Relaxed structures from a DFT study of Mg on Al's site in Al7BN8 (Cm)

They can include metastable forms and reference structures, such as a clean host or a free molecule. Learned potentials proposed many of the starting structures, and made any amorphous part.

A periodic cell (Al41B6MgN48, charge -1), relaxed in HSE06:
96
Lattice="9.7657 0 0.0055 4.8829 -9.1373 0.0027 -0.0177 0 -10.5579" pbc="T T T"
Al 4.863 -3.043 -10.553
Al 4.991 -6.097 -10.533
N 12.87 -6.082 -10.542
N 8.014 -3.027 -10.536
Al 9.89 -3.049 -10.533
Al 5.01 -0.011 -10.539
Al 7.372 -4.536 -9.669
Al 2.499 -1.493 -9.66
N 5.355 -7.642 -9.63
Mg 7.385 -7.646 -9.632
N 10.367 -7.588 -9.627
Al 12.272 -7.584 -9.64
Al 2.48 -4.606 -9.648
N 10.366 -4.598 -9.631
N 5.485 -4.541 -9.637
N 5.506 -1.559 -9.627
Al 7.376 -1.551 -9.642
N 10.376 -1.501 -9.636
Al 4.941 -7.606 -7.856
Al 4.954 -4.587 -7.859
Al 9.831 -4.564 -7.856
Al 4.952 -1.518 -7.858
Al 9.851 -1.53 -7.855
Al 9.828 -7.642 -7.837
N 12.78 -7.484 -7.771
N 3.032 -4.708 -7.801
N 7.913 -4.451 -7.802
N 7.929 -1.654 -7.798
N 3.039 -1.407 -7.799
N 7.949 -7.774 -7.652
N 5.711 -9.136 -7.004
B 7.354 -9.105 -6.974
N 5.54 -6.094 -6.988
Al 7.386 -6.114 -6.965
N 10.587 -6.093 -7.008
B 12.211 -6.104 -6.993
Al 2.501 -3.052 -6.992
N 5.71 -3.051 -7.015
B 7.338 -3.054 -7.005
N 10.425 -3.051 -6.994
N 5.55 -0.019 -6.981
Al 7.385 -0.008 -6.975
N 12.743 -6.098 -5.395
N 7.859 -3.046 -5.414
N 2.974 -0.022 -5.358
Al 4.877 -6.094 -5.276
Al 9.89 -6.096 -5.254
N 3.134 -3.054 -5.265
Al 9.758 -3.052 -5.281
Al 5.012 -3.046 -5.26
Al 0.137 -0.003 -5.257
Al 4.871 -0.008 -5.271
N 8.014 -6.08 -5.233
N 8.023 -0.003 -5.249
Al 12.263 -7.651 -4.358
N 5.498 -7.589 -4.355
Al 7.384 -7.584 -4.352
N 10.381 -7.644 -4.357
N 5.49 -4.592 -4.358
Al 7.372 -4.589 -4.369
Al 2.5 -4.543 -4.37
N 10.385 -4.545 -4.36
Al 2.491 -1.573 -4.361
N 10.373 -1.559 -4.356
N 5.501 -1.505 -4.352
Al 7.382 -1.495 -4.365
Al 4.97 -7.622 -2.572
Al 9.839 -7.607 -2.575
Al 4.962 -4.556 -2.575
Al 9.837 -4.578 -2.582
Al 4.952 -1.534 -2.573
Al 9.847 -1.514 -2.573
N 12.815 -7.744 -2.518
N 7.927 -7.485 -2.519
N 7.925 -4.662 -2.55
N 3.044 -4.444 -2.528
N 3.036 -1.678 -2.536
N 7.93 -1.393 -2.522
N 5.711 -6.082 -1.736
B 7.357 -6.061 -1.701
N 10.436 -6.091 -1.728
Al 12.271 -6.093 -1.708
B 2.463 -3.053 -1.725
N 10.598 -3.05 -1.734
N 5.55 -3.042 -1.71
Al 7.393 -3.038 -1.703
N 0.67 -0.003 -1.721
Al 2.516 -0.011 -1.706
N 5.726 0 -1.745
B 7.343 -0.003 -1.721
N 7.891 -5.992 -0.211
N 2.981 -3.071 -0.13
N 7.856 -0.009 -0.138
Al 14.645 -9.135 0.006
Al 9.757 -6.091 -0.011
N 3.197 -0.097 -0.039

A periodic cell (Al41B6MgN48, net moment 1 μB), relaxed in HSE06:
96
Lattice="9.7657 0 0.0055 4.8829 -9.1373 0.0027 -0.0177 0 -10.5579" pbc="T T T"
Al 4.969 -6.094 -10.541
N 12.857 -6.088 -10.542
N 8.016 -3.052 -10.533
Al 9.9 -3.043 -10.531
Al 5.017 -0.024 -10.543
Al 2.502 -1.495 -9.658
Mg 7.397 -7.703 -9.559
N 5.39 -7.622 -9.64
N 10.356 -7.602 -9.618
Al 12.267 -7.589 -9.633
Al 2.485 -4.602 -9.643
N 10.363 -4.598 -9.631
N 5.473 -4.548 -9.635
Al 7.332 -4.484 -9.598
N 5.51 -1.566 -9.629
Al 7.381 -1.551 -9.637
N 10.377 -1.493 -9.636
Al 4.942 -7.601 -7.856
Al 4.955 -1.522 -7.857
Al 9.854 -1.529 -7.853
Al 9.838 -7.645 -7.817
N 12.783 -7.486 -7.777
N 3.029 -4.708 -7.799
Al 4.944 -4.59 -7.849
Al 9.837 -4.567 -7.847
N 7.918 -4.456 -7.785
N 7.93 -1.661 -7.794
N 3.044 -1.404 -7.803
N 7.961 -7.772 -7.624
N 5.711 -9.131 -7.007
B 7.355 -9.105 -6.955
N 5.54 -6.094 -6.986
N 10.591 -6.095 -7.004
B 12.211 -6.103 -6.989
N 5.712 -3.056 -7.013
N 10.425 -3.051 -6.996
Al 2.5 -3.046 -6.992
B 7.332 -3.044 -6.988
N 5.555 -0.026 -6.981
Al 7.388 -0.011 -6.972
Al 7.383 -6.113 -6.949
N 12.741 -6.099 -5.396
N 7.861 -3.046 -5.405
N 2.977 -0.025 -5.357
Al 4.875 -6.097 -5.276
N 3.136 -3.056 -5.267
Al 9.762 -3.05 -5.282
Al 5.011 -3.048 -5.258
Al 0.137 -0.005 -5.258
Al 4.876 -0.013 -5.272
N 8.017 -6.081 -5.226
Al 9.893 -6.097 -5.25
N 8.025 -0.006 -5.249
Al 12.26 -7.656 -4.364
N 5.496 -7.591 -4.358
Al 7.377 -7.587 -4.365
N 10.377 -7.647 -4.356
N 5.491 -4.595 -4.357
Al 7.366 -4.593 -4.377
Al 2.496 -4.541 -4.376
N 10.38 -4.545 -4.359
Al 2.488 -1.579 -4.363
N 10.371 -1.559 -4.354
N 5.499 -1.508 -4.351
Al 7.379 -1.491 -4.363
Al 4.961 -7.635 -2.583
Al 9.842 -7.614 -2.581
Al 4.95 -4.553 -2.583
Al 9.853 -4.579 -2.584
Al 4.954 -1.542 -2.576
Al 9.845 -1.514 -2.575
N 12.81 -7.75 -2.517
N 7.918 -7.476 -2.523
N 7.925 -4.685 -2.528
N 3.037 -4.445 -2.527
N 3.035 -1.678 -2.532
N 7.927 -1.398 -2.516
B 7.324 -6.082 -1.802
N 5.705 -6.089 -1.747
N 10.434 -6.097 -1.73
Al 12.274 -6.097 -1.716
N 5.546 -3.051 -1.709
N 10.593 -3.052 -1.733
B 2.459 -3.05 -1.728
Al 7.382 -3.035 -1.699
N 0.667 -0.003 -1.72
Al 2.508 -0.016 -1.708
N 5.723 -0.004 -1.745
B 7.339 -0.005 -1.722
N 7.92 -5.914 -0.291
N 2.978 -3.068 -0.132
N 7.857 -0.009 -0.132
Al 4.885 -9.13 0
Al 9.848 -6.105 -0.001
Al 4.875 -3.043 0.003
N 3.2 -0.083 -0.042

A periodic cell (Al41B6MgN48, charge +3), relaxed in DD-RSH-CAM:
96
Lattice="9.7657 0 0.0055 4.8829 -9.1373 0.0027 -0.0177 0 -10.5579" pbc="T T T"
Al 10.027 -6.155 -10.474
N 8.007 -3.09 -10.534
Al 9.889 -3.068 -10.542
N 10.558 -7.683 -9.68
Al 12.416 -7.638 -9.689
Al 2.488 -1.553 -9.696
Al 7.358 -1.553 -9.657
Mg 7.185 -7.924 -9.626
N 5.273 -7.665 -9.639
Al 2.514 -4.612 -9.641
N 5.512 -4.584 -9.642
N 10.393 -4.583 -9.596
N 5.481 -1.593 -9.625
N 10.376 -1.515 -9.645
N 8.314 -6.068 -9.457
Al 7.33 -4.352 -9.427
N 8.349 -6.682 -8.352
Al 10.165 -7.543 -7.926
Al 4.932 -4.565 -7.856
Al 4.944 -1.494 -7.854
Al 9.801 -1.546 -7.882
Al 4.9 -7.601 -7.836
N 12.762 -7.47 -7.76
N 3.048 -4.702 -7.8
Al 9.844 -4.488 -7.817
N 7.898 -1.577 -7.799
N 2.987 -1.39 -7.76
N 7.904 -4.189 -7.67
N 10.369 -9.09 -7.012
Al 12.234 -9.128 -6.957
N 5.557 -6.096 -7.019
B 12.245 -6.062 -6.974
N 10.612 -6.018 -6.993
Al 2.487 -3.103 -6.961
N 5.675 -3.013 -7.005
N 10.429 -3.003 -6.966
N 0.854 -0.041 -7.002
Al 7.342 -5.788 -6.946
B 7.333 -2.947 -6.949
B 2.292 -0.447 -6.779
N 2.934 -0.081 -5.45
N 12.733 -6.093 -5.41
N 7.84 -2.997 -5.366
Al 4.858 -6.094 -5.286
N 7.999 -6.101 -5.302
Al 9.879 -6.093 -5.259
N 3.111 -3.073 -5.251
Al 4.985 -3.045 -5.256
Al 9.738 -3.033 -5.259
Al 4.86 -0.018 -5.293
Al 0.071 -0.021 -5.232
N 7.979 -0.003 -5.247
Al 7.326 -7.618 -4.48
N 5.47 -7.602 -4.388
N 10.332 -7.647 -4.373
Al 12.225 -7.649 -4.374
Al 2.463 -4.555 -4.373
N 5.489 -4.602 -4.377
Al 7.36 -4.572 -4.412
N 10.343 -4.552 -4.354
N 5.46 -1.5 -4.363
Al 2.464 -1.63 -4.322
N 10.363 -1.551 -4.343
Al 7.339 -1.48 -4.338
Al 4.92 -7.681 -2.611
Al 9.827 -7.623 -2.592
N 7.868 -7.465 -2.595
N 7.874 -4.787 -2.555
Al 9.828 -4.615 -2.58
Al 4.917 -4.549 -2.611
Al 4.94 -1.558 -2.584
Al 9.819 -1.539 -2.574
N 12.782 -7.759 -2.537
N 3.01 -4.466 -2.535
N 3.021 -1.699 -2.527
N 7.902 -1.437 -2.513
B 7.199 -6.127 -2.239
N 5.751 -6.122 -1.801
N 5.7 -0.022 -1.768
N 10.379 -6.119 -1.69
Al 12.248 -6.115 -1.733
B 2.441 -3.086 -1.737
N 5.526 -3.076 -1.723
Al 7.35 -3.082 -1.694
N 10.569 -3.081 -1.736
Al 2.488 -0.052 -1.729
N 0.659 -0.021 -1.732
B 7.322 -0.048 -1.738
N 7.864 -0.068 -0.179
N 2.983 -3.098 -0.13
N 3.218 -0.12 -0.056
Al 4.994 -6.099 -0.01
N 12.893 -6.081 -0.016
Al 4.878 -3.067 -0.012
Al 9.725 -0.061 -0.04
Al 5.067 -0.049 -0.004

A periodic cell (Al41B6MgN48, charge +2, net moment 1 μB), relaxed in DD-RSH-CAM:
96
Lattice="9.7657 0 0.0055 4.8829 -9.1373 0.0027 -0.0177 0 -10.5579" pbc="T T T"
Al 5.045 -0.032 -10.552
N 8.007 -3.1 -10.535
Al 9.896 -3.078 -10.536
Al 9.941 -6.135 -10.432
N 10.56 -7.665 -9.675
Al 12.408 -7.625 -9.675
Al 7.358 -1.563 -9.658
Al 2.487 -1.548 -9.7
Mg 7.22 -7.889 -9.589
N 5.284 -7.673 -9.637
N 8.23 -6.099 -9.555
Al 2.525 -4.609 -9.642
N 5.512 -4.571 -9.642
N 10.432 -4.57 -9.592
N 5.48 -1.586 -9.625
N 10.373 -1.519 -9.646
Al 7.351 -4.412 -9.445
N 8.315 -6.753 -8.326
Al 10.067 -7.504 -7.938
Al 4.947 -4.562 -7.857
Al 9.798 -1.556 -7.883
Al 4.945 -1.485 -7.854
Al 4.915 -7.595 -7.838
N 12.792 -7.465 -7.755
N 3.064 -4.699 -7.797
Al 9.838 -4.52 -7.832
N 7.896 -1.57 -7.801
N 2.986 -1.399 -7.758
N 7.902 -4.192 -7.679
N 10.358 -9.068 -7.021
Al 12.225 -9.104 -6.971
N 5.566 -6.089 -7.013
B 12.245 -6.068 -6.966
N 10.654 -6.024 -6.987
Al 7.369 -5.828 -6.991
Al 2.482 -3.116 -6.965
N 5.677 -3.005 -7.004
N 10.422 -3.021 -6.972
B 7.332 -2.949 -6.96
N 0.852 -0.052 -6.998
B 2.288 -0.457 -6.776
N 12.747 -6.094 -5.386
N 7.844 -2.997 -5.368
N 2.936 -0.088 -5.447
Al 4.866 -6.093 -5.291
N 8.005 -6.105 -5.314
Al 9.892 -6.094 -5.268
N 3.109 -3.074 -5.25
Al 4.985 -3.041 -5.259
Al 9.74 -3.041 -5.263
Al 4.865 -0.01 -5.297
N 7.972 -0.001 -5.251
Al 0.066 -0.023 -5.236
Al 7.329 -7.617 -4.487
N 5.471 -7.606 -4.388
N 10.334 -7.643 -4.362
Al 12.227 -7.648 -4.368
Al 2.466 -4.557 -4.368
N 5.489 -4.598 -4.378
Al 7.36 -4.577 -4.435
N 5.459 -1.494 -4.365
N 10.346 -4.556 -4.347
Al 2.461 -1.632 -4.321
N 10.359 -1.554 -4.343
Al 7.339 -1.481 -4.343
Al 4.918 -7.679 -2.609
Al 9.827 -7.614 -2.579
N 7.866 -7.463 -2.605
N 7.872 -4.785 -2.569
Al 9.828 -4.617 -2.573
Al 4.917 -4.547 -2.609
Al 4.94 -1.55 -2.582
Al 9.818 -1.544 -2.57
N 12.78 -7.754 -2.529
N 3.01 -4.466 -2.531
N 3.023 -1.688 -2.53
N 7.902 -1.434 -2.518
B 7.193 -6.125 -2.248
N 5.748 -6.12 -1.807
N 5.699 -0.019 -1.763
N 10.369 -6.113 -1.664
Al 12.238 -6.112 -1.706
B 2.447 -3.084 -1.726
N 5.532 -3.07 -1.727
Al 7.358 -3.083 -1.698
N 10.572 -3.079 -1.736
N 0.657 -0.021 -1.735
Al 2.488 -0.041 -1.72
B 7.321 -0.041 -1.726
N 7.866 -0.065 -0.177
N 2.994 -3.088 -0.14
N 3.211 -0.116 -0.052
Al 5.014 -6.102 0.004
N 12.919 -6.08 -0.01
Al 4.886 -3.065 -0.01
Al 9.732 -0.055 -0.032

A periodic cell (Al41B6MgN48, charge +1), relaxed in DD-RSH-CAM:
96
Lattice="9.7657 0 0.0055 4.8829 -9.1373 0.0027 -0.0177 0 -10.5579" pbc="T T T"
Al 5.027 -6.103 -10.541
N 8.01 -3.094 -10.538
Al 9.899 -3.083 -10.525
Al 5.039 -0.012 -10.539
Al 9.864 -6.116 -10.403
N 10.566 -7.647 -9.672
Al 12.41 -7.612 -9.666
N 8.144 -6.116 -9.716
Al 7.355 -1.569 -9.656
Al 2.483 -1.537 -9.695
Mg 7.243 -7.829 -9.62
N 5.277 -7.684 -9.636
Al 2.535 -4.611 -9.638
N 5.512 -4.555 -9.641
N 10.456 -4.561 -9.583
N 5.478 -1.575 -9.622
N 10.37 -1.52 -9.642
Al 7.38 -4.464 -9.474
N 8.288 -6.827 -8.303
Al 10 -7.477 -7.946
Al 4.966 -4.559 -7.857
Al 9.795 -1.566 -7.88
Al 4.943 -1.475 -7.851
Al 4.939 -7.596 -7.84
N 3.082 -4.699 -7.792
Al 9.821 -4.551 -7.84
N 7.893 -1.566 -7.799
N 2.984 -1.409 -7.753
N 12.814 -7.462 -7.746
N 7.893 -4.196 -7.689
N 10.355 -9.054 -7.023
Al 12.219 -9.089 -6.978
N 5.573 -6.086 -7.006
B 12.252 -6.073 -6.963
N 10.681 -6.029 -6.98
Al 7.397 -5.87 -7.036
Al 2.478 -3.126 -6.967
N 5.677 -2.995 -7
B 7.33 -2.957 -6.972
N 10.415 -3.038 -6.974
N 0.847 -0.066 -6.989
B 2.288 -0.455 -6.782
N 12.757 -6.094 -5.37
N 7.846 -2.999 -5.367
N 2.937 -0.088 -5.445
Al 4.873 -6.092 -5.293
N 8.009 -6.105 -5.321
Al 9.897 -6.095 -5.274
Al 4.983 -3.04 -5.259
Al 9.74 -3.047 -5.266
Al 4.867 -0.005 -5.299
N 3.106 -3.075 -5.248
Al 0.062 -0.025 -5.237
N 7.968 -0.001 -5.249
Al 7.333 -7.613 -4.491
N 5.473 -7.609 -4.386
N 10.336 -7.642 -4.355
Al 12.23 -7.645 -4.361
Al 2.469 -4.56 -4.361
N 5.489 -4.594 -4.374
Al 7.361 -4.583 -4.447
N 5.458 -1.493 -4.363
N 10.348 -4.558 -4.343
Al 2.46 -1.629 -4.323
N 10.357 -1.557 -4.343
Al 7.339 -1.484 -4.344
Al 4.917 -7.675 -2.605
Al 9.827 -7.605 -2.568
N 7.866 -7.463 -2.609
N 7.873 -4.783 -2.573
Al 9.829 -4.62 -2.566
Al 4.918 -4.549 -2.604
Al 4.94 -1.544 -2.577
Al 9.818 -1.543 -2.567
N 12.778 -7.75 -2.523
N 3.01 -4.464 -2.525
N 3.023 -1.685 -2.534
N 7.902 -1.436 -2.52
B 7.197 -6.125 -2.24
N 5.748 -6.118 -1.813
N 5.699 -0.015 -1.757
Al 12.232 -6.109 -1.684
B 2.449 -3.083 -1.716
N 5.532 -3.067 -1.727
Al 7.359 -3.084 -1.695
N 10.572 -3.077 -1.732
N 0.655 -0.021 -1.736
Al 2.489 -0.038 -1.716
B 7.32 -0.037 -1.715
N 10.367 -6.107 -1.649
N 7.866 -0.065 -0.176
N 2.997 -3.081 -0.14
N 3.208 -0.124 -0.055
N 12.943 -6.076 -0.007
Al 4.888 -3.059 -0.004
Al 9.734 -0.053 -0.025

A periodic cell (Al41B6MgN48, net moment 1 μB), relaxed in DD-RSH-CAM:
96
Lattice="9.7657 0 0.0055 4.8829 -9.1373 0.0027 -0.0177 0 -10.5579" pbc="T T T"
Al 4.856 -3.051 -10.551
Al 4.99 -6.097 -10.532
N 12.881 -6.076 -10.548
Al 9.877 -3.055 -10.534
N 8.003 -3.016 -10.54
Al 5.01 -0.007 -10.542
Mg 7.356 -7.621 -9.731
N 10.431 -7.584 -9.678
Al 12.315 -7.588 -9.667
Al 2.471 -4.617 -9.65
Al 7.371 -4.522 -9.683
Al 2.472 -1.498 -9.667
Al 7.349 -1.548 -9.65
N 5.342 -7.655 -9.624
N 10.357 -4.6 -9.628
N 5.489 -4.547 -9.637
N 5.472 -1.558 -9.615
N 10.363 -1.51 -9.629
Al 4.96 -7.61 -7.851
Al 9.987 -7.548 -7.891
N 8.163 -7.256 -7.936
Al 4.962 -4.584 -7.866
Al 9.826 -4.56 -7.857
Al 9.799 -1.573 -7.873
N 12.797 -7.488 -7.766
N 3.054 -4.714 -7.803
N 7.905 -4.344 -7.802
N 7.899 -1.622 -7.798
Al 4.948 -1.505 -7.845
N 2.99 -1.423 -7.729
N 10.401 -9.114 -7.006
Al 12.25 -9.129 -6.971
N 5.548 -6.096 -6.982
B 12.238 -6.085 -6.971
N 10.65 -6.05 -6.99
Al 7.377 -5.933 -6.953
Al 2.482 -3.133 -6.963
N 10.416 -3.057 -6.986
N 5.69 -3.037 -7.009
B 7.328 -3.019 -7.01
N 0.845 -0.078 -6.972
B 2.301 -0.44 -6.768
N 12.756 -6.101 -5.379
N 7.849 -3.039 -5.406
N 2.943 -0.081 -5.423
Al 4.879 -6.097 -5.266
Al 9.89 -6.096 -5.26
Al 5.002 -3.058 -5.253
Al 9.744 -3.059 -5.271
Al 4.87 -0.017 -5.294
N 8.007 -6.085 -5.24
N 3.121 -3.077 -5.249
Al 0.093 -0.016 -5.215
N 7.997 -0.008 -5.249
N 10.357 -7.657 -4.373
Al 12.247 -7.654 -4.355
N 5.49 -7.604 -4.357
Al 7.361 -7.586 -4.369
N 5.489 -4.597 -4.352
Al 7.367 -4.589 -4.359
N 10.376 -4.551 -4.357
N 5.478 -1.505 -4.362
Al 7.361 -1.498 -4.36
Al 2.49 -4.561 -4.35
Al 2.475 -1.627 -4.313
N 10.366 -1.568 -4.341
Al 4.967 -7.627 -2.566
Al 9.832 -7.615 -2.583
N 7.918 -4.661 -2.553
Al 4.953 -4.558 -2.568
Al 9.832 -4.584 -2.581
Al 4.952 -1.538 -2.571
Al 9.832 -1.52 -2.559
N 12.809 -7.746 -2.522
N 7.924 -7.512 -2.546
N 3.035 -4.444 -2.515
N 3.035 -1.685 -2.521
N 7.917 -1.396 -2.527
N 5.709 -6.085 -1.736
N 10.433 -6.098 -1.743
Al 12.265 -6.099 -1.704
B 7.348 -6.032 -1.711
B 2.453 -3.067 -1.712
N 10.59 -3.057 -1.728
N 5.542 -3.045 -1.708
Al 7.382 -3.036 -1.703
N 0.668 -0.009 -1.716
Al 2.514 -0.022 -1.702
N 5.719 -0.007 -1.749
B 7.334 -0.009 -1.721
N 7.9 -5.967 -0.238
N 2.975 -3.073 -0.11
N 7.858 -0.021 -0.146
Al 9.764 -6.092 -0.026
N 3.193 -0.107 -0.027
Al 9.752 -0.01 0.002

A periodic cell (Al41B6MgN48, charge -1), relaxed in DD-RSH-CAM:
96
Lattice="9.7657 0 0.0055 4.8829 -9.1373 0.0027 -0.0177 0 -10.5579" pbc="T T T"
Al 4.866 -3.047 -10.553
Al 14.625 -9.133 -10.547
Al 4.987 -6.102 -10.531
N 12.866 -6.083 -10.54
N 8.013 -3.027 -10.539
Al 9.889 -3.045 -10.533
Al 5.006 -0.014 -10.541
Al 7.374 -4.534 -9.672
Al 2.501 -1.496 -9.66
Mg 7.385 -7.651 -9.634
N 5.354 -7.641 -9.631
N 10.362 -7.591 -9.63
Al 12.266 -7.581 -9.641
Al 2.48 -4.605 -9.65
N 10.369 -4.592 -9.633
N 5.487 -4.547 -9.64
N 5.507 -1.559 -9.63
Al 7.376 -1.553 -9.646
N 10.379 -1.499 -9.636
Al 4.938 -7.604 -7.861
Al 4.958 -4.591 -7.863
Al 9.834 -4.564 -7.858
Al 4.954 -1.52 -7.861
Al 9.852 -1.528 -7.857
Al 9.828 -7.643 -7.838
N 12.777 -7.484 -7.773
N 3.034 -4.705 -7.801
N 7.916 -4.453 -7.803
N 7.927 -1.652 -7.798
N 3.043 -1.408 -7.8
N 7.95 -7.772 -7.649
N 5.707 -9.132 -7.002
B 7.353 -9.1 -6.971
N 5.541 -6.095 -6.988
Al 7.386 -6.115 -6.962
N 10.585 -6.093 -7.005
B 12.21 -6.104 -6.993
N 5.709 -3.054 -7.015
B 7.338 -3.055 -7.003
Al 2.502 -3.049 -6.993
N 10.425 -3.049 -6.995
N 5.551 -0.021 -6.983
Al 7.383 -0.006 -6.975
N 12.745 -6.096 -5.394
N 7.862 -3.047 -5.412
N 2.979 -0.019 -5.357
Al 4.878 -6.097 -5.276
Al 9.89 -6.095 -5.252
N 3.133 -3.054 -5.265
Al 5.011 -3.049 -5.261
Al 9.76 -3.05 -5.28
Al 0.136 -0.001 -5.254
Al 4.873 -0.007 -5.272
N 8.013 -6.082 -5.232
N 8.02 -0.004 -5.249
N 5.5 -7.589 -4.351
N 10.384 -7.643 -4.356
Al 12.265 -7.649 -4.36
N 5.492 -4.593 -4.359
Al 7.374 -4.591 -4.369
Al 2.498 -4.542 -4.371
N 10.385 -4.544 -4.36
Al 2.492 -1.57 -4.364
N 10.375 -1.556 -4.354
N 5.502 -1.506 -4.356
Al 7.382 -1.495 -4.365
Al 7.384 -7.584 -4.35
Al 4.969 -7.623 -2.569
Al 9.839 -7.606 -2.575
N 7.924 -4.661 -2.55
Al 4.961 -4.558 -2.576
Al 9.837 -4.577 -2.582
Al 4.954 -1.537 -2.576
Al 9.845 -1.513 -2.573
N 12.812 -7.742 -2.517
N 7.927 -7.488 -2.518
N 3.043 -4.445 -2.529
N 3.035 -1.677 -2.538
N 7.927 -1.393 -2.524
N 5.709 -6.082 -1.735
B 7.356 -6.06 -1.694
N 10.435 -6.09 -1.728
Al 12.27 -6.091 -1.704
B 2.463 -3.052 -1.723
N 5.549 -3.044 -1.713
Al 7.392 -3.038 -1.704
N 10.597 -3.049 -1.734
N 0.669 -0.004 -1.718
Al 2.517 -0.013 -1.7
N 5.723 -0.001 -1.747
B 7.339 -0.004 -1.718
N 7.894 -5.989 -0.207
N 2.987 -3.071 -0.13
N 7.855 -0.007 -0.135
Al 9.757 -6.088 -0.009
N 3.197 -0.104 -0.038

A periodic cell (Al41B6MgN48, net moment 1 μB), relaxed in DD-RSH-CAM:
96
Lattice="9.7657 0 0.0055 4.8829 -9.1373 0.0027 -0.0177 0 -10.5579" pbc="T T T"
Al 4.969 -6.096 -10.542
N 12.855 -6.089 -10.541
N 8.014 -3.045 -10.532
Al 9.897 -3.045 -10.533
Al 5.013 -0.024 -10.544
Al 2.498 -1.498 -9.661
N 5.383 -7.622 -9.638
N 10.35 -7.6 -9.62
Al 12.264 -7.589 -9.634
Al 2.486 -4.602 -9.644
N 5.473 -4.551 -9.632
N 10.367 -4.596 -9.629
Al 7.329 -4.47 -9.599
N 5.506 -1.566 -9.631
Al 7.376 -1.548 -9.64
N 10.373 -1.496 -9.637
Mg 7.382 -7.737 -9.542
Al 4.938 -7.6 -7.854
Al 4.956 -1.52 -7.857
Al 9.855 -1.531 -7.853
Al 9.84 -7.646 -7.815
N 12.781 -7.488 -7.779
N 3.029 -4.705 -7.8
Al 4.944 -4.591 -7.846
Al 9.839 -4.565 -7.847
N 7.917 -4.46 -7.792
N 7.928 -1.658 -7.797
N 3.044 -1.41 -7.806
N 7.963 -7.768 -7.62
N 5.71 -9.131 -7.006
B 7.356 -9.103 -6.955
N 5.541 -6.095 -6.986
N 10.59 -6.094 -7.003
B 12.21 -6.103 -6.989
N 5.713 -3.055 -7.013
N 10.426 -3.051 -6.995
Al 2.5 -3.047 -6.988
B 7.333 -3.043 -6.988
N 5.556 -0.026 -6.979
Al 7.386 -0.011 -6.97
Al 7.382 -6.113 -6.943
N 12.744 -6.099 -5.396
N 7.862 -3.044 -5.407
N 2.977 -0.025 -5.358
Al 4.875 -6.098 -5.275
N 3.134 -3.055 -5.264
Al 5.01 -3.047 -5.259
Al 9.762 -3.049 -5.281
Al 0.134 -0.005 -5.257
Al 4.875 -0.014 -5.271
N 8.015 -6.082 -5.222
Al 9.891 -6.096 -5.248
N 8.021 -0.006 -5.248
Al 12.26 -7.654 -4.365
N 5.497 -7.593 -4.357
Al 7.377 -7.589 -4.365
N 10.377 -7.647 -4.356
N 5.491 -4.594 -4.357
Al 7.367 -4.59 -4.381
Al 2.495 -4.542 -4.378
N 10.38 -4.545 -4.358
Al 2.488 -1.577 -4.362
N 10.373 -1.558 -4.354
N 5.5 -1.509 -4.351
Al 7.379 -1.491 -4.362
Al 4.961 -7.636 -2.582
Al 9.842 -7.611 -2.581
Al 4.953 -4.553 -2.583
Al 9.853 -4.579 -2.583
Al 4.954 -1.541 -2.577
Al 9.845 -1.514 -2.576
N 12.811 -7.749 -2.519
N 7.916 -7.475 -2.523
N 7.924 -4.682 -2.537
N 3.04 -4.446 -2.531
N 3.035 -1.677 -2.533
N 7.926 -1.402 -2.516
B 7.329 -6.075 -1.806
N 5.71 -6.091 -1.748
N 10.442 -6.097 -1.733
Al 12.279 -6.096 -1.717
B 2.462 -3.051 -1.726
N 10.595 -3.052 -1.733
N 5.548 -3.049 -1.712
Al 7.384 -3.039 -1.697
N 0.667 -0.005 -1.722
Al 2.508 -0.017 -1.706
N 5.723 -0.003 -1.744
B 7.34 -0.006 -1.721
N 7.927 -5.906 -0.296
N 2.984 -3.069 -0.129
N 7.859 -0.007 -0.13
Al 4.884 -9.129 -0.002
Al 9.863 -6.099 -0.006
Al 4.878 -3.046 -0.001
N 3.198 -0.089 -0.043
